Relaxed surfaces of RbH5Ca2S4Sr2Ba2 (I4/mmm)

Miller indices refer to the conventional cell with roughly a = 4.2 Å, c = 42.4 Å. A slab's termination, or an adsorbate's site, needn't be the most stable one. Unless it was free, the lattice is the bulk crystal's, which may come from another functional.

A (001) slab (2 Ba, 2 Ca, 5 H, 1 Rb, 4 S and 2 Sr atoms), relaxed in r2SCAN with the first 8 atoms held:
16
Lattice="4.1318 0 0 0 4.1318 0 0 0 34.6968" pbc="T T F"
Sr 0 0 14.074
S 2.066 2.066 14.062
H 0 0 16.616
Ba 2.066 2.066 17.364
H 2.066 0 18.94
H 0 2.066 18.94
Ba 0 0 20.516
H 2.066 2.066 21.264
Rb 0 0 8.061
H 2.066 2.066 8.522
S 0 0 11.13
Ca 2.066 2.066 11.136
S 0 0 23.798
Sr 2.066 2.066 23.822
Ca 0 0 26.647
S 2.066 2.066 26.788

A (001) slab (4 Ba, 4 Ca, 10 H, 2 Rb, 8 S and 4 Sr atoms), relaxed in r2SCAN with the first 20 atoms held:
32
Lattice="5.8432 0 0 0 5.8432 0 0 0 37.8798" pbc="T T F"
Sr 0 0 14.074
S 2.922 0 14.062
S 0 2.922 14.062
Sr 2.922 2.922 14.074
H 0 0 16.616
H 2.922 2.922 16.616
Ba 2.922 0 17.364
Ba 0 2.922 17.364
H 1.461 1.461 18.94
H 4.382 1.461 18.94
H 1.461 4.382 18.94
H 4.382 4.382 18.94
Ba 0 0 20.516
Ba 2.922 2.922 20.516
H 2.922 0 21.264
H 0 2.922 21.264
S 0 0 23.817
Sr 2.922 0 23.806
Sr 0 2.922 23.806
S 2.922 2.922 23.817
Rb 0 0 7.987
H 2.922 0 8.547
Ca 2.922 0 10.936
S 0 0 11.084
S 2.922 2.922 11.072
Ca 0 2.922 11.333
Ca 0 0 26.547
S 2.922 0 26.808
S 0 2.922 26.796
Ca 2.922 2.922 26.943
H 2.922 2.922 29.332
Rb 0 2.922 29.893
